Relaxed point defects in RuAsTe (P21/c)

Each is one defect in a periodic cell, named by the atoms that it adds and removes. Nearby atoms may have rearranged, and its site needn't be the most stable one. Unless it was free, the lattice is the bulk crystal's, which may come from another functional.

One Te vacancy (As24Ru24Te23, charge -1, atomic moments summing to 0.8 μB), loosely relaxed in r2SCAN+rVV10:
71
Lattice="1.2732 0 11.7728 8.9206 -6.3089 -5.9021 8.9206 6.3089 -5.9021" pbc="T T T"
As 16.464 -0.903 -10.806
Te 14.714 0.794 -9.639
Ru 14.45 -0.049 -7.128
As 16.663 0.908 -6.913
Te 13.438 2.371 -6.699
Te 10.773 3.942 -5.121
As 7.531 -0.895 -4.905
As 13.906 -0.936 -4.944
Ru 9.717 0.112 -4.712
Ru 16.132 0.052 -4.705
Ru 6.796 -3.099 -4.157
Ru 13.209 -3.127 -4.227
Ru 6.797 3.206 -4.172
Ru 13.163 3.207 -4.177
As 9.039 -4.008 -3.986
As 9.012 2.23 -3.957
Te 12.149 0.768 -3.766
Te 5.782 0.789 -3.738
Te 9.51 -0.811 -2.218
Te 15.858 -0.79 -2.186
Te 9.491 5.523 -2.174
As 12.607 -2.255 -2.042
As 6.282 -2.244 -1.953
As 6.278 4.059 -1.96
As 12.648 4.065 -1.97
Ru 8.491 -3.217 -1.755
Ru 8.495 3.087 -1.749
Ru 5.523 -0.054 -1.22
Ru 11.889 -0.056 -1.23
Ru 18.262 -0.05 -1.242
As 7.751 0.884 -1.013
As 14.103 0.901 -1.017
Te 10.892 -3.932 -0.795
Te 4.514 2.373 -0.79
Te 10.89 2.362 -0.805
Te 8.234 -2.366 0.781
Te 14.588 -2.367 0.76
Te 8.228 3.939 0.771
As 4.993 -0.9 0.997
As 11.382 -0.913 0.989
Ru 7.222 0.045 1.198
Ru 0.825 0.062 1.217
Ru 13.594 0.055 1.2
Ru 10.627 -3.095 1.744
Ru 10.625 3.217 1.712
As 6.46 -4.065 1.933
As 6.447 2.244 1.923
As 12.835 2.244 1.923
As 12.841 -4.06 1.955
Te 9.61 -5.511 2.148
Te 3.231 0.814 2.139
Te 9.616 0.787 2.142
Te 6.954 -0.793 3.72
Te 13.318 -0.805 3.763
As 10.1 4.07 3.919
As 10.177 -2.262 4.032
Ru 5.941 -3.215 4.141
Ru 12.382 -3.241 4.136
Ru 5.94 3.097 4.138
Ru 12.316 3.104 4.126
Ru 2.968 -0.05 4.667
Ru 9.341 -0.041 4.671
As 5.181 0.912 4.876
As 11.546 0.93 4.86
Te 8.345 -3.937 5.096
Te 8.327 2.375 5.074
Te 5.67 -2.367 6.66
As 2.45 -0.899 6.877
Ru 4.667 0.055 7.087
Te 4.391 -0.782 9.616
As 2.635 0.931 10.789

One Te vacancy (As24Ru24Te23, charge -3, atomic moments summing to 0.9 μB), loosely relaxed in r2SCAN+rVV10:
71
Lattice="1.2732 0 11.7728 8.9206 -6.3089 -5.9021 8.9206 6.3089 -5.9021" pbc="T T T"
As 16.479 -0.898 -10.795
Te 14.722 0.796 -9.635
Ru 14.44 -0.055 -7.127
As 16.647 0.919 -6.918
Te 13.428 2.367 -6.695
Te 10.771 3.955 -5.116
As 7.539 -0.915 -4.893
As 13.898 -0.949 -4.946
Ru 9.719 0.094 -4.703
Ru 16.128 0.05 -4.707
Ru 13.239 -3.136 -4.218
Ru 6.801 3.204 -4.168
Ru 13.159 3.206 -4.176
As 9.186 -3.778 -4.074
Ru 6.784 -3.104 -4.141
As 9.017 2.226 -3.961
Te 12.147 0.768 -3.762
Te 5.781 0.785 -3.737
Te 9.493 -0.815 -2.209
Te 15.858 -0.796 -2.189
Te 9.483 5.544 -2.187
As 12.608 -2.261 -2.055
As 6.274 4.052 -1.956
As 12.649 4.067 -1.972
As 6.268 -2.25 -1.947
Ru 8.497 3.088 -1.751
Ru 8.46 -3.218 -1.744
Ru 11.886 -0.058 -1.23
Ru 18.255 -0.05 -1.246
Ru 5.513 -0.049 -1.216
As 7.743 0.888 -1.012
As 14.104 0.892 -1.008
Te 10.879 -3.933 -0.812
Te 4.488 2.384 -0.781
Te 10.89 2.361 -0.803
Te 8.226 -2.372 0.779
Te 14.59 -2.367 0.756
Te 8.232 3.937 0.77
As 4.987 -0.893 1.003
As 11.38 -0.925 0.983
Ru 0.832 0.048 1.206
Ru 7.223 0.042 1.204
Ru 13.587 0.055 1.206
Ru 10.615 -3.104 1.716
Ru 10.623 3.215 1.717
As 6.46 -4.066 1.935
As 12.838 -4.07 1.94
As 6.451 2.239 1.929
As 12.836 2.246 1.927
Te 9.607 -5.512 2.145
Te 3.212 0.83 2.135
Te 9.617 0.78 2.147
Te 6.958 -0.805 3.725
Te 13.312 -0.829 3.766
As 10.102 4.073 3.925
As 10.194 -2.278 4.044
Ru 12.381 -3.26 4.093
Ru 5.937 -3.225 4.146
Ru 12.312 3.096 4.133
Ru 5.957 3.091 4.155
Ru 2.969 -0.05 4.662
Ru 9.341 -0.05 4.675
As 5.185 0.909 4.877
As 11.548 0.917 4.865
Te 8.347 -3.941 5.112
Te 8.334 2.367 5.081
Te 5.672 -2.372 6.665
As 2.449 -0.901 6.873
Ru 4.664 0.048 7.078
Te 4.383 -0.783 9.614
As 2.631 0.951 10.814

One Te vacancy (As24Ru24Te23, charge -5, atomic moments summing to 0.8 μB), relaxed in r2SCAN+rVV10:
71
Lattice="1.2732 0 11.7728 8.9206 -6.3089 -5.9021 8.9206 6.3089 -5.9021" pbc="T T T"
As 16.487 -0.89 -10.794
Te 14.719 0.796 -9.632
Ru 14.443 -0.054 -7.127
As 16.644 0.916 -6.911
Te 13.422 2.364 -6.692
Te 10.776 3.977 -5.117
As 13.894 -0.959 -4.942
As 7.566 -0.916 -4.892
Ru 9.709 0.125 -4.69
Ru 16.135 0.052 -4.702
Ru 13.299 -3.147 -4.192
Ru 13.162 3.215 -4.175
As 9.19 -3.789 -4.067
Ru 6.782 -3.101 -4.144
Ru 6.789 3.227 -4.149
As 9.003 2.25 -3.954
Te 12.138 0.764 -3.775
Te 5.776 0.794 -3.741
Te 9.506 -0.829 -2.23
Te 15.859 -0.807 -2.19
Te 9.484 5.548 -2.19
As 12.615 -2.267 -2.066
As 6.263 -2.245 -1.95
As 12.648 4.066 -1.974
As 6.259 4.05 -1.939
Ru 8.45 -3.223 -1.738
Ru 8.488 3.106 -1.745
Ru 18.251 -0.049 -1.251
Ru 11.885 -0.06 -1.234
Ru 5.507 -0.043 -1.216
As 7.744 0.89 -1.023
As 14.104 0.885 -1.01
Te 10.875 -3.932 -0.821
Te 4.445 2.396 -0.755
Te 10.883 2.356 -0.811
Te 8.218 -2.374 0.774
Te 14.588 -2.374 0.75
Te 8.241 3.937 0.78
As 4.984 -0.882 1.004
As 11.38 -0.931 0.974
Ru 7.231 0.041 1.196
Ru 13.587 0.046 1.202
Ru 0.83 0.06 1.208
Ru 10.599 -3.106 1.691
Ru 10.633 3.212 1.716
As 6.456 -4.068 1.936
As 12.83 -4.077 1.915
As 6.481 2.235 1.946
As 12.839 2.235 1.929
Te 9.61 -5.511 2.144
Te 9.621 0.774 2.147
Te 3.214 0.866 2.139
Te 6.958 -0.811 3.719
Te 13.308 -0.846 3.769
As 10.1 4.068 3.927
Ru 12.376 -3.279 4.037
As 10.21 -2.282 4.05
Ru 12.31 3.087 4.13
Ru 5.934 -3.229 4.152
Ru 5.968 3.084 4.18
Ru 2.967 -0.052 4.662
Ru 9.339 -0.062 4.661
As 11.548 -5.335 4.917
As 5.189 0.903 4.877
As 11.546 0.909 4.885
Te 8.349 -3.936 5.108
Te 8.337 2.361 5.098
Te 5.676 -2.375 6.668
As 2.45 -0.905 6.871
Ru 4.662 0.042 7.072
Te 4.378 -0.783 9.615

One interstitial Ru atom (As24Ru25Te24, charge +2), relaxed in r2SCAN+rVV10:
73
Lattice="1.2732 0 11.7728 8.9206 -6.3089 -5.9021 8.9206 6.3089 -5.9021" pbc="T T T"
As 16.456 -0.907 -10.788
Te 14.703 0.785 -9.645
Ru 14.431 -0.057 -7.124
As 16.524 1.029 -6.896
Te 13.415 2.369 -6.707
Te 10.776 3.923 -5.158
Te 10.763 -2.376 -5.118
As 7.544 -0.905 -4.894
As 13.9 -0.904 -4.918
Ru 9.766 0.044 -4.702
Ru 16.087 0.108 -4.63
Ru 6.792 -3.096 -4.154
Ru 13.165 -3.104 -4.172
Ru 6.796 3.205 -4.163
Ru 13.161 3.199 -4.187
As 9.003 -4.069 -3.959
As 9.005 2.22 -3.99
Te 12.151 0.781 -3.761
Te 5.799 0.797 -3.736
Te 9.614 5.35 -2.355
Te 9.492 -0.792 -2.183
Te 15.862 -0.789 -2.146
As 6.248 -2.23 -1.961
As 12.696 -2.213 -2.001
As 12.663 4.022 -1.99
As 6.292 4.059 -1.956
Ru 8.448 -3.186 -1.756
Ru 8.507 3.056 -1.789
Ru 11.89 -0.092 -1.233
Ru 18.26 -0.074 -1.21
Ru 5.516 -0.047 -1.217
As 7.734 0.897 -1.02
As 14.106 0.902 -1.009
Te 10.825 -3.978 -0.774
Te 10.892 2.327 -0.807
Te 4.52 2.375 -0.803
Ru 9.56 6.291 -0.003
Te 8.288 3.98 0.737
Te 14.586 -2.386 0.774
Te 8.213 -2.334 0.773
As 4.998 -0.915 0.976
As 11.37 -0.904 0.99
Ru 13.59 0.036 1.186
Ru 0.848 0.063 1.175
Ru 7.213 0.086 1.204
Ru 10.662 3.175 1.724
Ru 10.596 -3.064 1.757
As 12.812 -4.069 1.925
As 12.859 2.218 1.928
As 6.443 -4.028 1.959
As 6.395 2.191 1.982
Te 3.243 0.778 2.115
Te 9.612 0.785 2.153
Te 9.479 -5.351 2.325
Te 6.953 -0.795 3.73
Te 13.308 -0.802 3.706
As 10.103 4.056 3.926
As 10.101 -2.23 3.961
Ru 12.312 -3.211 4.132
Ru 5.94 3.093 4.143
Ru 12.316 3.085 4.121
Ru 5.944 -3.211 4.158
Ru 3.012 -0.114 4.596
Ru 9.337 -0.054 4.671
As 5.204 0.89 4.887
As 11.559 0.896 4.864
Te 8.329 -3.937 5.126
Te 8.341 2.368 5.088
Te 5.693 -2.378 6.677
As 2.591 -1.044 6.87
Ru 4.677 0.047 7.095
Te 4.403 -0.795 9.616
As 2.649 0.9 10.753

One interstitial Ru atom (As24Ru25Te24, charge +4, atomic moments summing to 1.8 μB), relaxed in r2SCAN+rVV10:
73
Lattice="1.2732 0 11.7728 8.9206 -6.3089 -5.9021 8.9206 6.3089 -5.9021" pbc="T T T"
As 16.446 -0.875 -10.814
Te 14.708 0.814 -9.645
Ru 14.444 -0.038 -7.117
As 16.61 0.981 -6.855
Te 13.419 2.387 -6.714
Te 10.774 3.944 -5.167
Te 10.762 -2.346 -5.134
As 7.554 -0.89 -4.898
As 13.863 -0.902 -4.918
Ru 9.767 0.075 -4.694
Ru 16.049 0.085 -4.67
Ru 6.804 -3.082 -4.155
Ru 13.141 -3.101 -4.172
Ru 13.15 3.212 -4.196
Ru 6.812 3.237 -4.143
As 9.014 -4.027 -3.983
As 9.006 2.26 -3.963
Te 12.146 0.804 -3.758
Te 5.833 0.819 -3.719
Te 9.607 5.444 -2.389
Te 9.499 -0.782 -2.172
Te 15.854 -0.796 -2.151
As 6.276 -2.225 -1.958
As 12.64 -2.243 -1.967
As 12.664 4.038 -1.993
As 6.276 4.093 -1.96
Ru 8.489 -3.201 -1.753
Ru 8.544 3.164 -1.702
Ru 11.884 -0.068 -1.229
Ru 18.256 -0.051 -1.239
Ru 5.54 -0.029 -1.211
As 7.758 0.909 -1.003
As 14.102 0.911 -1.019
Te 10.884 -3.937 -0.828
Te 10.905 2.331 -0.816
Te 4.517 2.393 -0.805
Ru 9.524 5.647 0.133
Te 8.223 -2.359 0.769
Te 14.599 -2.359 0.776
Te 8.08 3.766 0.883
As 4.992 -0.919 0.972
As 11.381 -0.903 0.984
Ru 7.201 0.043 1.208
Ru 0.843 0.094 1.158
Ru 13.589 0.062 1.184
Ru 10.612 -3.086 1.713
Ru 10.6 3.256 1.677
As 12.84 -4.051 1.923
As 6.431 -4.032 1.945
As 12.848 2.237 1.925
As 6.31 2.087 2.038
Te 3.237 0.793 2.103
Te 9.612 0.782 2.141
Te 9.483 -5.401 2.212
Te 6.953 -0.805 3.734
Te 13.316 -0.775 3.709
As 10.102 -2.225 3.93
As 10.096 4.082 3.937
Ru 12.315 -3.194 4.115
Ru 12.303 3.109 4.098
Ru 5.94 -3.208 4.151
Ru 5.929 3.084 4.158
Ru 2.96 -0.089 4.613
Ru 9.339 -0.037 4.666
As 5.195 0.895 4.886
As 11.552 0.924 4.864
Te 8.335 -3.923 5.1
Te 8.333 2.378 5.093
Te 5.722 -2.374 6.673
As 2.75 -1.075 6.861
Ru 4.73 0.066 7.108
Te 4.428 -0.771 9.637
As 2.64 0.923 10.724

One interstitial Ru atom (As24Ru25Te24, charge -2), loosely relaxed in r2SCAN+rVV10:
73
Lattice="1.2732 0 11.7728 8.9206 -6.3089 -5.9021 8.9206 6.3089 -5.9021" pbc="T T T"
As 16.49 -0.897 -10.784
Te 14.773 0.789 -9.625
Ru 14.468 -0.05 -7.129
As 16.674 0.921 -6.918
Te 13.465 2.369 -6.708
Te 10.781 -2.365 -5.143
Te 10.793 3.95 -5.097
As 7.559 -0.913 -4.885
As 13.942 -0.916 -4.942
Ru 9.778 0.051 -4.707
Ru 16.153 0.06 -4.722
Ru 6.814 -3.091 -4.166
Ru 13.182 -3.122 -4.224
Ru 6.812 3.204 -4.159
Ru 13.219 3.221 -4.208
As 9.026 -4.051 -3.97
As 9.016 2.244 -3.98
Te 12.196 0.778 -3.836
Te 5.81 0.784 -3.741
Te 9.514 -0.794 -2.196
Te 15.908 -0.796 -2.209
Te 9.495 5.531 -2.182
As 12.687 -2.307 -2.033
As 6.292 -2.244 -1.96
As 6.267 4.067 -1.963
Ru 8.51 -3.204 -1.755
Ru 8.472 3.118 -1.783
Ru 11.981 -0.163 -1.418
Ru 5.526 -0.054 -1.245
Ru 18.267 -0.021 -1.204
Te 10.896 2.398 -1.103
As 7.74 0.921 -1.01
As 14.164 0.872 -1.047
Te 10.893 -3.98 -0.834
Te 4.518 2.368 -0.826
Te 14.665 -2.4 0.742
Te 8.23 3.975 0.728
Te 8.271 -2.333 0.776
As 11.635 -1.186 0.823
Ru 11.297 1.06 0.836
As 5.006 -0.905 0.961
Ru 13.79 -0.023 1.169
Ru 0.866 0.068 1.213
Ru 7.184 0.07 1.185
Ru 10.66 -3.146 1.697
Ru 10.474 3.423 1.844
As 6.501 -4.05 1.916
As 12.871 -4.096 1.928
As 6.468 2.267 1.895
As 12.854 2.247 1.988
Te 9.62 -5.508 2.148
Te 3.256 0.793 2.129
Te 9.374 0.998 2.306
Te 6.947 -0.796 3.714
Te 13.341 -0.784 3.699
As 3.784 -2.2 3.882
As 10.119 -2.209 3.883
As 10.118 4.13 4.005
Ru 5.959 -3.216 4.127
Ru 12.321 -3.212 4.118
Ru 5.983 3.076 4.124
Ru 12.345 3.125 4.192
Ru 2.994 -0.045 4.649
Ru 9.331 -0.052 4.705
As 5.209 0.903 4.873
As 11.55 0.919 4.862
Te 8.354 -3.914 5.076
Te 8.355 2.386 5.129
Te 5.686 -2.372 6.644
As 2.466 -0.916 6.867
Ru 4.693 0.047 7.08
Te 4.404 -0.791 9.606
As 2.647 0.914 10.771

One interstitial Ru atom (As24Ru25Te24, charge -4), loosely relaxed in r2SCAN+rVV10:
73
Lattice="1.2732 0 11.7728 8.9206 -6.3089 -5.9021 8.9206 6.3089 -5.9021" pbc="T T T"
As 16.498 -0.897 -10.776
Te 14.848 0.804 -9.576
Te 12.089 -0.792 -7.992
Ru 14.507 -0.052 -7.091
As 16.696 0.916 -6.887
Te 13.484 2.374 -6.705
Te 10.775 -2.364 -5.141
Te 10.795 3.952 -5.084
As 7.536 -0.899 -4.927
As 13.972 -0.936 -4.929
Ru 9.737 0.054 -4.744
Ru 16.171 0.053 -4.695
Ru 6.832 -3.079 -4.166
Ru 13.193 -3.133 -4.233
Ru 6.805 3.203 -4.163
Ru 13.232 3.221 -4.219
As 9.035 -4.048 -3.964
As 8.999 2.242 -3.993
Te 12.188 0.77 -3.941
Te 5.792 0.793 -3.749
Te 9.426 -0.801 -2.239
Te 15.855 -0.747 -2.151
Te 9.492 5.52 -2.175
As 12.66 -2.283 -2.061
As 6.287 -2.239 -1.959
As 6.261 4.067 -1.955
As 12.682 4.08 -2.02
Ru 8.495 -3.208 -1.75
Ru 8.441 3.111 -1.789
Ru 11.843 -0.145 -1.609
Ru 5.497 -0.055 -1.244
Ru 18.269 -0.023 -1.189
Te 10.837 2.33 -1.227
As 7.718 0.916 -1.027
As 13.949 0.883 -0.895
Te 10.89 -3.976 -0.839
Te 4.507 2.366 -0.829
As 11.721 -1.146 0.733
Ru 11.501 1.118 0.721
Te 14.656 -2.373 0.767
Te 8.278 -2.332 0.784
Te 8.265 3.956 0.757
As 5.018 -0.904 0.966
Ru 0.88 0.068 1.223
Ru 7.192 0.082 1.18
Ru 13.88 -0.018 1.387
Ru 10.669 -3.121 1.68
As 12.868 -4.082 1.925
As 6.484 2.268 1.91
Ru 10.473 3.386 1.879
As 6.498 -4.065 1.953
Te 3.264 0.787 2.136
As 12.941 2.252 2.053
Te 9.632 -5.507 2.16
Te 9.511 0.919 2.178
Te 6.947 -0.788 3.702
As 10.114 -2.206 3.865
As 10.111 4.129 4.004
Ru 12.308 -3.218 4.129
Ru 5.962 3.088 4.132
Ru 5.926 -3.214 4.16
Ru 12.355 3.131 4.226
Ru 2.986 -0.067 4.656
Ru 9.328 -0.039 4.658
As 11.546 0.927 4.849
As 5.196 0.906 4.874
Te 8.33 -3.921 5.08
Te 8.342 2.388 5.104
Te 5.701 -2.375 6.665
As 2.467 -0.948 6.874
Ru 4.685 0.046 7.077
Te 4.389 -0.791 9.609
As 2.639 0.914 10.777

One interstitial Ru atom (As24Ru25Te24, charge +3, atomic moments summing to 0.9 μB), relaxed in r2SCAN+rVV10:
73
Lattice="1.2732 0 11.7728 8.9206 -6.3089 -5.9021 8.9206 6.3089 -5.9021" pbc="T T T"
As 16.455 -0.909 -10.788
Te 14.7 0.784 -9.652
Ru 14.426 -0.056 -7.125
As 16.509 1.029 -6.914
Te 13.411 2.369 -6.708
Te 10.775 3.925 -5.156
Te 10.767 -2.373 -5.117
As 7.547 -0.908 -4.895
As 13.901 -0.899 -4.919
Ru 9.767 0.044 -4.703
Ru 16.105 0.106 -4.64
Ru 6.791 -3.098 -4.151
Ru 13.168 -3.102 -4.173
Ru 6.793 3.201 -4.163
Ru 13.16 3.198 -4.188
As 9.006 -4.062 -3.966
As 9.003 2.22 -3.991
Te 12.151 0.783 -3.762
Te 5.8 0.794 -3.733
Te 9.599 5.351 -2.364
Te 9.495 -0.792 -2.18
Te 15.86 -0.79 -2.148
As 6.249 -2.231 -1.958
As 12.7 -2.207 -2.008
As 12.666 4.023 -1.993
As 6.283 4.056 -1.958
Ru 8.453 -3.193 -1.753
Ru 8.505 3.059 -1.786
Ru 11.892 -0.093 -1.232
Ru 18.257 -0.074 -1.208
Ru 5.515 -0.048 -1.213
As 7.732 0.895 -1.024
As 14.104 0.907 -1.009
Te 10.829 -3.973 -0.774
Te 10.889 2.335 -0.806
Te 4.519 2.374 -0.804
Ru 9.556 6.298 -0.009
Te 8.28 3.967 0.74
Te 14.586 -2.382 0.773
Te 8.216 -2.345 0.775
As 5.001 -0.918 0.978
As 11.372 -0.904 0.993
Ru 13.589 0.039 1.184
Ru 0.848 0.065 1.177
Ru 7.213 0.084 1.201
Ru 10.654 3.183 1.722
Ru 10.6 -3.069 1.755
As 12.823 -4.065 1.929
As 12.857 2.222 1.928
As 6.438 -4.033 1.961
As 6.399 2.191 1.982
Te 3.245 0.779 2.116
Te 9.611 0.784 2.15
Te 9.501 -5.358 2.334
Te 6.954 -0.796 3.731
Te 13.305 -0.804 3.703
As 10.099 4.054 3.935
As 10.102 -2.228 3.96
Ru 12.312 -3.211 4.133
Ru 5.938 3.091 4.142
Ru 12.314 3.088 4.121
Ru 5.944 -3.209 4.157
Ru 2.997 -0.115 4.608
Ru 9.337 -0.053 4.673
As 5.204 0.888 4.888
As 11.558 0.899 4.865
Te 8.33 -3.934 5.125
Te 8.338 2.365 5.087
Te 5.695 -2.378 6.677
As 2.601 -1.042 6.884
Ru 4.68 0.047 7.095
Te 4.405 -0.795 9.621
As 2.65 0.899 10.757

One interstitial Ru atom (As24Ru25Te24, charge +1, atomic moments summing to 0.9 μB), relaxed in r2SCAN+rVV10:
73
Lattice="1.2732 0 11.7728 8.9206 -6.3089 -5.9021 8.9206 6.3089 -5.9021" pbc="T T T"
As 16.457 -0.911 -10.787
Te 14.707 0.784 -9.642
Ru 14.425 -0.056 -7.126
As 16.523 1.032 -6.875
Te 13.414 2.368 -6.707
Te 10.773 3.928 -5.155
Te 10.766 -2.374 -5.117
As 7.545 -0.904 -4.894
As 13.899 -0.909 -4.913
Ru 9.765 0.047 -4.7
Ru 16.072 0.104 -4.635
Ru 6.791 -3.095 -4.154
Ru 13.163 -3.102 -4.172
Ru 6.794 3.201 -4.162
Ru 13.156 3.202 -4.188
As 9.005 -4.067 -3.953
As 9.004 2.221 -3.986
Te 12.152 0.78 -3.758
Te 5.797 0.793 -3.733
Te 9.619 5.348 -2.345
Te 9.495 -0.792 -2.18
Te 15.862 -0.798 -2.151
As 6.251 -2.229 -1.96
As 12.668 -2.238 -1.984
As 12.668 4.022 -1.987
As 6.292 4.061 -1.953
Ru 8.452 -3.186 -1.752
Ru 8.505 3.054 -1.781
Ru 11.896 -0.076 -1.233
Ru 18.259 -0.073 -1.209
Ru 5.512 -0.049 -1.217
As 7.73 0.895 -1.014
As 14.112 0.898 -1.013
Te 10.84 -3.977 -0.784
Te 10.887 2.327 -0.802
Te 4.517 2.374 -0.799
Ru 9.559 6.296 -0.007
Te 14.587 -2.381 0.765
Te 8.218 -2.337 0.772
Te 8.265 3.965 0.754
As 4.994 -0.908 0.983
As 11.375 -0.903 0.982
Ru 13.592 0.041 1.188
Ru 0.844 0.064 1.179
Ru 7.21 0.066 1.202
Ru 10.656 3.176 1.723
Ru 10.6 -3.062 1.75
As 12.814 -4.069 1.923
As 12.856 2.221 1.931
As 6.437 -4.033 1.954
As 6.435 2.226 1.954
Te 3.242 0.788 2.118
Te 9.61 0.784 2.15
Te 9.48 -5.354 2.317
Te 6.953 -0.79 3.727
Te 13.309 -0.805 3.704
As 10.101 4.058 3.923
As 10.101 -2.229 3.955
Ru 12.309 -3.213 4.133
Ru 5.942 3.092 4.14
Ru 12.313 3.085 4.127
Ru 5.949 -3.212 4.155
Ru 3.032 -0.115 4.601
Ru 9.339 -0.055 4.67
As 5.206 0.899 4.881
As 11.56 0.894 4.864
Te 8.333 -3.936 5.126
Te 8.338 2.367 5.087
Te 5.692 -2.377 6.675
As 2.59 -1.047 6.845
Ru 4.681 0.047 7.095
Te 4.399 -0.794 9.61
As 2.647 0.899 10.756

One interstitial Ru atom (As24Ru25Te24, charge +5, atomic moments summing to 0.9 μB), relaxed in r2SCAN+rVV10:
73
Lattice="1.2732 0 11.7728 8.9206 -6.3089 -5.9021 8.9206 6.3089 -5.9021" pbc="T T T"
As 16.443 -0.878 -10.818
Te 14.709 0.813 -9.649
Ru 14.447 -0.042 -7.111
As 16.613 0.983 -6.857
Te 13.419 2.389 -6.719
Te 10.779 3.947 -5.167
Te 10.762 -2.348 -5.13
As 7.554 -0.891 -4.897
As 13.858 -0.913 -4.922
Ru 9.768 0.076 -4.693
Ru 16.046 0.079 -4.678
Ru 6.802 -3.081 -4.151
Ru 13.146 -3.105 -4.173
Ru 13.155 3.206 -4.201
Ru 6.81 3.235 -4.148
As 9.013 -4.028 -3.982
As 9.004 2.26 -3.969
Te 12.145 0.803 -3.76
Te 5.834 0.82 -3.719
Te 9.594 5.45 -2.393
Te 9.501 -0.781 -2.169
Te 15.851 -0.792 -2.148
As 6.279 -2.223 -1.956
As 12.643 -2.245 -1.968
As 12.67 4.044 -2.002
As 6.268 4.087 -1.968
Ru 8.491 -3.195 -1.753
Ru 8.54 3.165 -1.71
Ru 11.879 -0.074 -1.227
Ru 18.255 -0.054 -1.242
Ru 5.546 -0.028 -1.204
As 7.761 0.914 -1.012
As 14.096 0.911 -1.02
Te 10.882 -3.939 -0.828
Te 10.897 2.331 -0.812
Te 4.514 2.394 -0.812
Ru 9.538 5.661 0.131
Te 8.225 -2.354 0.778
Te 14.594 -2.361 0.778
Te 8.092 3.793 0.867
As 4.994 -0.922 0.973
As 11.38 -0.903 0.989
Ru 7.202 0.05 1.204
Ru 0.84 0.093 1.156
Ru 13.59 0.062 1.184
Ru 10.609 -3.083 1.716
Ru 10.603 3.259 1.681
As 12.837 -4.053 1.922
As 6.445 -4.025 1.946
As 12.85 2.235 1.925
Te 3.232 0.788 2.102
Te 9.613 0.785 2.14
As 6.295 2.069 2.054
Te 9.478 -5.398 2.21
Te 6.957 -0.808 3.737
Te 13.316 -0.777 3.714
As 10.104 -2.223 3.933
As 10.098 4.081 3.946
Ru 12.314 -3.197 4.115
Ru 12.302 3.111 4.097
Ru 5.938 -3.21 4.15
Ru 5.935 3.084 4.156
Ru 2.951 -0.098 4.613
Ru 9.34 -0.036 4.669
As 5.191 0.889 4.887
As 11.552 0.924 4.865
Te 8.335 -3.926 5.1
Te 8.333 2.376 5.088
Te 5.725 -2.371 6.674
As 2.753 -1.073 6.877
Ru 4.732 0.066 7.107
Te 4.433 -0.772 9.647
As 2.638 0.921 10.723

One interstitial Ru atom (As24Ru25Te24, charge -1, atomic moments summing to 0.9 μB), relaxed in r2SCAN+rVV10:
73
Lattice="1.2732 0 11.7728 8.9206 -6.3089 -5.9021 8.9206 6.3089 -5.9021" pbc="T T T"
As 16.495 -0.902 -10.789
Te 14.783 0.785 -9.622
Ru 14.465 -0.047 -7.124
As 16.673 0.92 -6.916
Te 13.469 2.373 -6.703
Te 10.776 -2.364 -5.146
Te 10.795 3.945 -5.095
As 7.562 -0.911 -4.892
As 13.943 -0.919 -4.938
Ru 9.776 0.052 -4.708
Ru 16.153 0.057 -4.718
Ru 6.818 -3.092 -4.169
Ru 13.174 -3.116 -4.219
Ru 6.813 3.206 -4.157
Ru 13.216 3.219 -4.202
As 9.029 -4.055 -3.97
As 9.015 2.243 -3.982
Te 12.196 0.775 -3.838
Te 5.81 0.786 -3.746
Te 9.507 -0.794 -2.196
Te 15.905 -0.796 -2.204
Te 9.493 5.531 -2.183
As 12.675 -2.301 -2.025
As 6.293 -2.243 -1.962
As 6.262 4.07 -1.961
Ru 8.51 -3.206 -1.755
Ru 8.464 3.118 -1.78
Ru 11.966 -0.138 -1.393
Ru 5.519 -0.054 -1.249
Ru 18.272 -0.031 -1.211
Te 10.866 2.378 -1.108
As 7.729 0.92 -1.018
As 14.168 0.879 -1.045
Te 10.891 -3.984 -0.836
Te 4.513 2.368 -0.824
Te 14.663 -2.402 0.747
Te 8.227 3.972 0.733
Te 8.266 -2.333 0.773
As 11.634 -1.184 0.828
Ru 11.336 1.075 0.874
As 4.997 -0.905 0.957
Ru 13.787 -0.012 1.18
Ru 0.869 0.064 1.211
Ru 7.175 0.072 1.177
Ru 10.663 -3.144 1.689
Ru 10.501 3.403 1.825
As 6.501 -4.052 1.915
As 12.874 -4.095 1.928
As 6.455 2.269 1.894
As 12.928 2.28 2.007
Te 9.615 -5.509 2.15
Te 3.255 0.791 2.132
Te 9.36 0.981 2.279
Te 6.941 -0.789 3.708
Te 13.343 -0.787 3.703
As 3.781 -2.212 3.886
As 10.118 -2.212 3.88
As 10.12 4.115 3.996
Ru 5.963 -3.213 4.125
Ru 12.317 -3.214 4.116
Ru 5.973 3.082 4.124
Ru 12.346 3.121 4.193
Ru 2.988 -0.057 4.65
Ru 9.333 -0.049 4.688
As 5.203 0.904 4.872
As 11.555 0.913 4.861
Te 8.36 -3.921 5.074
Te 8.349 2.385 5.125
Te 5.707 -2.357 6.635
As 2.463 -0.892 6.874
Ru 4.694 0.047 7.079
Te 4.403 -0.794 9.607
As 2.65 0.91 10.769
